Relaxed surfaces of SiS2 (Ibam)

Miller indices refer to the conventional cell with roughly a = 9.8 Å, b = 5.8 Å, c = 5.6 Å. A slab's termination, or an adsorbate's site, needn't be the most stable one. Unless it was free, the lattice is the bulk crystal's, which may come from another functional.

A (110) slab (12 S and 6 Si atoms), relaxed in r2SCAN:
18
Lattice="5.5453 0 0 2.7726 5.7389 0 0 0 26.8803" pbc="T T F"
S 2.773 3.223 6.838
S 5.545 1.315 8.059
Si 4.157 2.894 8.425
Si 6.933 2.894 8.425
S 5.545 4.478 8.772
S 2.773 2.561 10.015
S 5.545 0.541 11.872
S 5.545 4.307 12.995
Si 1.386 0.128 13.44
Si 4.159 0.128 13.44
S 2.773 1.688 13.885
S 2.773 5.454 15.009
S 5.545 3.433 16.866
S 2.773 1.516 18.109
Si 4.161 3.101 18.456
Si 6.93 3.101 18.456
S 2.773 4.68 18.821
S 5.545 2.772 20.042

A (010) slab (20 S and 10 Si atoms), relaxed in r2SCAN:
30
Lattice="5.5453 0 0 0 9.9032 0 0 0 27.6419" pbc="T T F"
S 2.773 1.135 6.816
S 0 8.768 6.816
Si 1.386 0 7.971
Si 4.159 0 7.971
S 0 1.147 9.12
S 2.773 8.756 9.12
S 2.773 3.819 9.773
S 0 6.084 9.773
Si 1.386 4.952 10.934
Si 4.159 4.952 10.934
S 0 3.814 12.091
S 2.773 6.09 12.091
S 2.773 1.134 12.661
S 0 8.77 12.661
Si 1.386 0 13.821
Si 4.159 0 13.821
S 0 1.134 14.981
S 2.773 8.77 14.981
S 2.773 3.814 15.551
S 0 6.09 15.551
Si 1.386 4.952 16.708
Si 4.159 4.952 16.708
S 0 3.819 17.869
S 2.773 6.084 17.869
S 2.773 1.147 18.522
S 0 8.756 18.522
Si 1.386 0 19.671
Si 4.159 0 19.671
S 0 1.135 20.826
S 2.773 8.768 20.826

A (100) slab (12 S and 6 Si atoms), relaxed in r2SCAN:
18
Lattice="5.5453 0 0 0 5.8025 0 0 0 25.8947" pbc="T T F"
S 0 1.143 6.842
S 2.773 4.659 6.842
Si 1.386 0 7.989
Si 4.159 0 7.989
S 2.773 1.157 9.128
S 0 4.646 9.128
S 0 1.743 11.812
S 2.773 4.06 11.812
Si 1.386 2.901 12.947
Si 4.159 2.901 12.947
S 2.773 1.743 14.083
S 0 4.06 14.083
S 0 1.157 16.767
S 2.773 4.646 16.767
Si 1.386 0 17.905
Si 4.159 0 17.905
S 2.773 1.143 19.053
S 0 4.659 19.053

A (310) slab (20 S and 10 Si atoms), relaxed in r2SCAN:
30
Lattice="5.5453 0 0 2.7726 10.0137 0 0 0 28.317" pbc="T T F"
S 2.773 4.729 6.939
S 5.545 6.662 8.159
Si 4.159 5.083 8.519
Si 6.932 5.083 8.519
S 5.545 3.495 8.854
S 2.773 9.499 9.7
S 2.773 5.448 10.1
S 2.773 1.557 10.68
Si 1.385 0.03 11.227
Si 4.16 0.03 11.227
S 5.545 8.516 11.769
S 5.545 4.725 12.585
S 5.545 0.58 12.754
S 2.773 6.703 13.817
Si 4.159 5.117 14.159
Si 6.932 5.117 14.159
S 2.773 3.53 14.5
S 5.545 9.653 15.563
S 5.545 5.508 15.732
S 5.545 1.717 16.548
Si 1.388 0.19 17.09
Si 4.158 0.19 17.09
S 2.773 8.677 17.637
S 2.773 4.786 18.217
S 2.773 0.735 18.617
S 5.545 6.739 19.463
Si 4.159 5.151 19.798
Si 6.932 5.151 19.798
S 5.545 3.571 20.158
S 2.773 5.505 21.378
